Relaxed structures: Pnma SrHfO3(001) on P21/c LaTaO4(100)

1 cell of SrHfO3(001) on 1 of LaTaO4(100), with [100] along [010]; the film is strained by −3.8% and −4.3% in the plane and +2.9% along its normal. The learned potential PET-MAD placed the film on the substrate, for up to three pairs of terminations. DFT then relaxed up to 6 Å on each side of the interface, with the rest of the substrate held and the rest of the film rigid, and the same atoms of each slab alone.

The interface (14 Hf, 12 La, 90 O, 14 Sr and 12 Ta atoms), relaxed in r2SCAN+rVV10:
142
Lattice="5.5612 0 0 0 7.7989 0 0 0 56" pbc="T T F"
O 0.044 1.826 6.929
O 2.738 5.723 6.929
O 2.841 1.549 7.245
O 5.502 5.449 7.244
La 4.105 3.585 7.541
La 4.237 7.484 7.548
Ta 1.314 1.712 8.356
O 1.811 3.674 8.45
Ta 1.468 5.61 8.357
O 0.972 7.573 8.447
O 5.115 2.254 9.377
O 3.227 6.155 9.379
O 2.341 1.475 10.088
O 0.441 5.376 10.089
O 4.637 0.027 10.979
Ta 4.073 1.917 10.997
O 3.706 3.927 10.98
Ta 4.27 5.817 10.999
La 1.271 0.104 12.308
O 5.506 2.197 12.259
La 1.509 4.004 12.308
O 2.836 6.096 12.259
O 2.873 1.884 12.601
O 5.469 5.783 12.601
O 0.092 0.253 14.351
O 2.689 4.153 14.351
La 4.052 2.033 14.644
La 4.29 5.932 14.644
O 0.056 3.839 14.693
O 2.725 7.739 14.693
Ta 1.301 0.177 15.956
O 1.86 2.111 15.962
Ta 1.479 4.077 15.956
O 0.921 6.011 15.962
O 5.09 0.714 16.806
O 3.252 4.613 16.806
O 0.471 3.814 17.613
O 2.31 7.713 17.613
Ta 4.082 0.451 18.462
O 3.702 2.416 18.457
Ta 4.26 4.35 18.462
O 4.64 6.316 18.457
O 5.506 0.688 19.725
O 2.836 4.587 19.725
La 1.509 2.494 19.774
La 1.271 6.394 19.774
O 2.873 0.375 20.067
O 5.469 4.274 20.067
O 2.689 2.643 21.818
O 0.092 6.543 21.818
La 4.052 0.524 22.111
La 4.29 4.423 22.111
O 0.056 2.33 22.16
O 2.725 6.23 22.16
Ta 1.487 2.58 23.417
Ta 1.291 6.484 23.427
O 1.853 0.6 23.45
O 0.944 4.499 23.463
O 3.249 3.005 24.287
O 5.156 6.917 24.379
O 0.451 2.301 25.049
O 2.327 6.232 25.07
O 3.8 0.774 25.991
Ta 4.214 2.714 26.019
O 4.543 4.688 25.95
Ta 4.081 6.605 26.091
La 1.431 0.806 26.847
La 1.287 4.728 26.856
O 2.664 2.876 27.069
O 5.556 6.77 27.311
O 5.423 2.654 27.527
O 2.868 6.491 27.551
O 1.299 0.781 29.236
O 1.203 4.793 29.265
O 3.241 2.804 29.853
Sr 0.116 2.777 29.965
Sr 0.068 6.714 30.054
Hf 2.859 0.919 30.434
Hf 2.835 4.696 30.387
O 3.16 6.703 30.548
O 4.612 1.088 31.575
O 4.569 4.508 31.594
O 1.871 4.423 32.039
O 1.887 1.183 32.07
O 0.4 6.7 32.683
Hf 0.213 0.834 33.239
Hf 0.209 4.763 33.221
Sr 2.916 6.69 33.24
Sr 3.156 2.818 33.321
O 0.149 2.8 33.742
O 4.277 0.497 34.604
O 4.279 5.096 34.605
O 1.491 0.512 34.859
O 1.49 5.082 34.86
O 2.953 2.797 35.715
Hf 3.008 0.847 36.219
Sr 0.314 2.797 36.23
Hf 3.007 4.746 36.219
Sr 0.139 6.697 36.207
O 3.062 6.696 36.721
O 4.524 1.183 37.58
O 4.523 4.411 37.579
O 1.744 1.183 37.824
O 1.743 4.411 37.824
O 0.281 6.696 38.68
Hf 0.227 0.847 39.184
Sr 3.095 2.797 39.172
Hf 0.226 4.747 39.184
Sr 2.919 6.697 39.195
O 0.172 2.797 39.686
O 4.271 0.511 40.544
O 4.27 5.083 40.543
O 1.491 0.512 40.788
O 1.49 5.082 40.789
O 2.953 2.797 41.644
Hf 3.008 0.847 42.149
Hf 3.007 4.746 42.148
Sr 0.139 6.697 42.136
Sr 0.314 2.797 42.16
O 3.062 6.696 42.651
O 4.524 1.183 43.509
O 4.523 4.411 43.508
O 1.744 1.183 43.753
O 1.743 4.411 43.754
O 0.289 6.697 44.644
Hf 0.254 0.861 45.127
Hf 0.253 4.734 45.127
Sr 2.907 6.698 45.086
Sr 3.074 2.798 45.168
O 0.01 2.798 45.642
O 4.214 0.499 46.407
O 4.209 5.089 46.401
O 1.558 0.669 46.692
O 1.552 4.929 46.696
Hf 3.248 0.781 48.098
Sr 0.373 2.803 48.11
Hf 3.247 4.819 48.097
Sr 0.342 6.702 48.132
O 2.829 2.8 48.17
O 2.711 6.7 48.672
O 4.916 0.885 49.053
O 4.915 4.72 49.053

The strained slab of Pnma SrHfO3(001) alone (14 Hf, 42 O and 14 Sr atoms), relaxed in r2SCAN+rVV10:
70
Lattice="5.5612 0 0 0 7.7989 0 0 0 33.6" pbc="T T F"
O 1.06 0.825 6.939
O 1.06 4.771 6.94
O 3.276 2.798 7.323
O 3.118 6.698 7.831
Hf 2.727 0.922 7.887
Sr 0.072 2.798 7.89
Hf 2.727 4.674 7.887
Sr 0.032 6.697 7.863
O 4.399 1.008 9.312
O 4.399 4.588 9.312
O 1.746 1.229 9.567
O 1.746 4.368 9.567
O 0.436 6.697 10.321
Sr 2.923 6.697 10.811
Hf 0.173 0.829 10.865
Sr 3.077 2.798 10.897
Hf 0.173 4.767 10.865
O 0.106 2.798 11.335
O 4.259 0.471 12.242
O 4.258 5.124 12.242
O 1.466 0.512 12.473
O 1.465 5.082 12.474
O 2.928 2.797 13.329
Hf 2.983 0.848 13.834
Sr 0.289 2.797 13.845
Hf 2.982 4.747 13.833
Sr 0.114 6.697 13.821
O 3.037 6.697 14.335
O 4.499 1.184 15.194
O 4.498 4.411 15.193
O 1.719 1.184 15.438
O 1.718 4.411 15.438
O 0.256 6.697 16.294
Hf 0.202 0.847 16.798
Sr 3.07 2.798 16.786
Hf 0.201 4.747 16.798
Sr 2.894 6.697 16.809
O 0.147 2.797 17.3
O 4.247 0.511 18.159
O 4.245 5.083 18.157
O 1.466 0.512 18.402
O 1.465 5.082 18.403
O 2.928 2.797 19.258
Hf 2.983 0.848 19.763
Sr 0.289 2.797 19.774
Hf 2.982 4.747 19.762
Sr 0.114 6.697 19.75
O 3.037 6.697 20.265
O 4.499 1.184 21.123
O 4.498 4.411 21.123
O 1.719 1.184 21.367
O 1.718 4.411 21.368
O 0.265 6.697 22.258
Hf 0.229 0.861 22.741
Hf 0.228 4.735 22.741
Sr 2.882 6.698 22.7
Sr 3.049 2.799 22.782
O 5.546 2.798 23.256
O 4.189 0.499 24.021
O 4.184 5.089 24.015
O 1.533 0.669 24.306
O 1.527 4.929 24.31
Hf 3.223 0.781 25.712
Sr 0.348 2.803 25.724
Hf 3.222 4.82 25.711
Sr 0.317 6.702 25.746
O 2.805 2.8 25.784
O 2.686 6.701 26.286
O 4.891 0.885 26.667
O 4.891 4.721 26.667

The interface (14 Hf, 12 La, 90 O, 14 Sr and 12 Ta atoms), relaxed in r2SCAN+rVV10:
142
Lattice="5.5612 0 0 0 7.7989 0 0 0 56" pbc="T T F"
O 0.044 1.826 7.188
O 2.738 5.723 7.188
O 2.841 1.549 7.504
O 5.502 5.449 7.504
La 4.105 3.585 7.8
La 4.237 7.484 7.808
Ta 1.314 1.712 8.615
Ta 1.468 5.61 8.616
O 1.811 3.674 8.71
O 0.972 7.573 8.706
O 5.115 2.254 9.637
O 3.227 6.155 9.639
O 2.341 1.475 10.348
O 0.441 5.376 10.349
O 4.637 0.027 11.238
O 3.706 3.927 11.24
Ta 4.073 1.917 11.257
Ta 4.27 5.817 11.258
O 5.506 2.197 12.518
O 2.836 6.096 12.518
La 1.271 0.104 12.567
La 1.509 4.004 12.567
O 2.873 1.884 12.86
O 5.469 5.783 12.86
O 0.092 0.253 14.611
O 2.689 4.153 14.611
La 4.052 2.033 14.904
La 4.29 5.932 14.904
O 0.056 3.839 14.953
O 2.725 7.739 14.953
Ta 1.301 0.177 16.216
O 1.86 2.111 16.221
Ta 1.479 4.077 16.216
O 0.921 6.011 16.221
O 5.09 0.714 17.066
O 3.252 4.613 17.066
O 0.471 3.814 17.872
O 2.31 7.713 17.872
Ta 4.082 0.451 18.722
O 3.702 2.416 18.716
Ta 4.26 4.35 18.722
O 4.64 6.316 18.716
O 5.506 0.688 19.985
La 1.509 2.494 20.034
O 2.836 4.587 19.985
La 1.271 6.394 20.034
O 2.873 0.375 20.326
O 5.469 4.274 20.326
O 2.689 2.643 22.077
O 0.092 6.543 22.077
La 4.052 0.524 22.37
O 0.056 2.33 22.419
La 4.29 4.423 22.37
O 2.725 6.23 22.419
O 1.746 0.579 23.712
Ta 1.504 2.566 23.682
O 1.036 4.477 23.724
Ta 1.275 6.469 23.68
O 5.074 6.694 24.543
O 3.253 2.775 24.577
O 0.505 2.4 25.386
O 2.29 6.312 25.369
O 4.545 4.532 26.146
O 3.811 0.638 26.189
Ta 4.119 6.478 26.346
Ta 4.236 2.585 26.363
La 1.495 0.758 26.906
La 1.303 4.653 26.875
O 0.151 6.759 27.247
O 2.685 2.897 27.333
O 3.134 5.959 27.933
O 5.24 2.103 27.961
O 2.345 0.964 28.989
O 0.508 4.833 28.983
O 4.628 7.152 29.826
Hf 4.1 1.236 29.933
Hf 4.331 5.186 29.926
Sr 1.413 2.998 30.119
O 3.902 3.237 30.212
Sr 1.433 6.966 30.197
O 0.132 1.245 31.376
O 2.857 5.484 31.449
O 2.999 0.917 31.618
O 5.51 5.204 31.597
O 1.718 3.188 32.51
Sr 4.217 3.187 32.858
Sr 4.298 7.071 32.903
Hf 1.47 1.263 32.991
Hf 1.472 5.096 32.992
O 1.369 7.084 33.36
O 5.54 1.599 34.335
O 0.011 4.75 34.385
O 2.755 1.57 34.564
O 2.753 4.8 34.565
O 4.217 7.084 35.42
Hf 4.272 1.235 35.925
Sr 1.402 3.184 35.912
Hf 4.271 5.135 35.924
Sr 1.578 7.084 35.935
O 4.325 3.185 36.426
O 0.226 0.899 37.285
O 0.226 5.471 37.284
O 3.007 0.899 37.529
O 3.007 5.47 37.529
O 1.545 3.185 38.385
Hf 1.491 1.235 38.889
Sr 4.183 3.185 38.9
Hf 1.49 5.135 38.889
Sr 4.359 7.084 38.877
O 1.435 7.085 39.391
O 5.535 1.572 40.249
O 5.534 4.798 40.248
O 2.755 1.57 40.493
O 2.753 4.8 40.494
O 4.217 7.084 41.349
Sr 1.402 3.184 41.841
Hf 4.272 1.235 41.854
Hf 4.271 5.135 41.853
Sr 1.578 7.084 41.865
O 4.325 3.185 42.356
O 0.226 0.899 43.214
O 0.226 5.471 43.214
O 3.007 0.899 43.458
O 3.007 5.47 43.459
O 1.486 3.183 44.307
Hf 1.534 1.242 44.832
Sr 4.238 3.209 44.786
Hf 1.464 5.131 44.823
Sr 4.333 7.079 44.869
O 1.454 7.085 45.302
O 5.437 1.503 46.056
O 2.959 4.774 46.182
O 0.102 4.876 46.362
O 2.739 1.524 46.488
O 4.247 7.084 47.673
Hf 4.493 1.301 47.764
Hf 3.992 5.073 47.806
Sr 1.481 7.092 47.756
Sr 1.446 3.208 47.928
O 4.303 3.195 48.388
O 0.579 1.153 48.785
O 2.357 5.222 48.843

The strained slab of Pnma SrHfO3(001) alone (14 Hf, 42 O and 14 Sr atoms), relaxed in r2SCAN+rVV10:
70
Lattice="5.5612 0 0 0 7.7989 0 0 0 33.6" pbc="T T F"
O 2.399 1.309 6.894
O 0.603 5.04 6.865
O 4.253 7.073 7.295
Sr 1.516 7.063 7.758
Hf 4.041 1.166 7.908
Sr 1.488 3.167 7.934
Hf 4.527 5.191 7.884
O 4.266 3.182 8.02
O 0.224 0.959 9.203
O 2.856 5.415 9.308
O 5.551 5.456 9.525
O 3.083 0.94 9.603
O 1.561 3.182 10.38
Sr 4.209 3.191 10.816
Hf 1.452 1.23 10.854
Hf 1.51 5.134 10.866
Sr 4.3 7.073 10.895
O 1.485 7.083 11.366
O 5.526 1.566 12.204
O 0.009 4.768 12.264
O 2.761 1.566 12.463
O 2.76 4.795 12.465
O 4.223 7.08 13.32
Hf 4.278 1.231 13.824
Sr 1.409 3.18 13.812
Hf 4.277 5.131 13.824
Sr 1.585 7.08 13.835
O 4.332 3.181 14.326
O 0.233 0.895 15.184
O 0.233 5.467 15.184
O 3.014 0.895 15.428
O 3.014 5.466 15.429
O 1.552 3.181 16.285
Hf 1.497 1.231 16.788
Sr 4.19 3.181 16.8
Hf 1.497 5.131 16.789
Sr 4.365 7.08 16.777
O 1.442 7.081 17.291
O 5.542 1.568 18.149
O 5.541 4.794 18.148
O 2.761 1.566 18.393
O 2.76 4.795 18.394
O 4.223 7.08 19.249
Sr 1.409 3.18 19.741
Hf 4.278 1.231 19.753
Hf 4.277 5.131 19.753
Sr 1.585 7.08 19.764
O 4.332 3.181 20.255
O 0.233 0.895 21.114
O 0.233 5.467 21.113
O 3.014 0.895 21.358
O 3.014 5.466 21.358
O 1.493 3.179 22.207
Hf 1.54 1.238 22.731
Sr 4.245 3.205 22.686
Hf 1.471 5.128 22.722
Sr 4.339 7.075 22.769
O 1.46 7.081 23.201
O 5.444 1.499 23.955
O 2.966 4.77 24.081
O 0.108 4.872 24.262
O 2.746 1.52 24.387
O 4.254 7.08 25.573
Hf 4.5 1.297 25.663
Hf 3.999 5.069 25.706
Sr 1.488 7.088 25.655
Sr 1.452 3.204 25.828
O 4.31 3.191 26.288
O 0.586 1.149 26.684
O 2.363 5.218 26.743
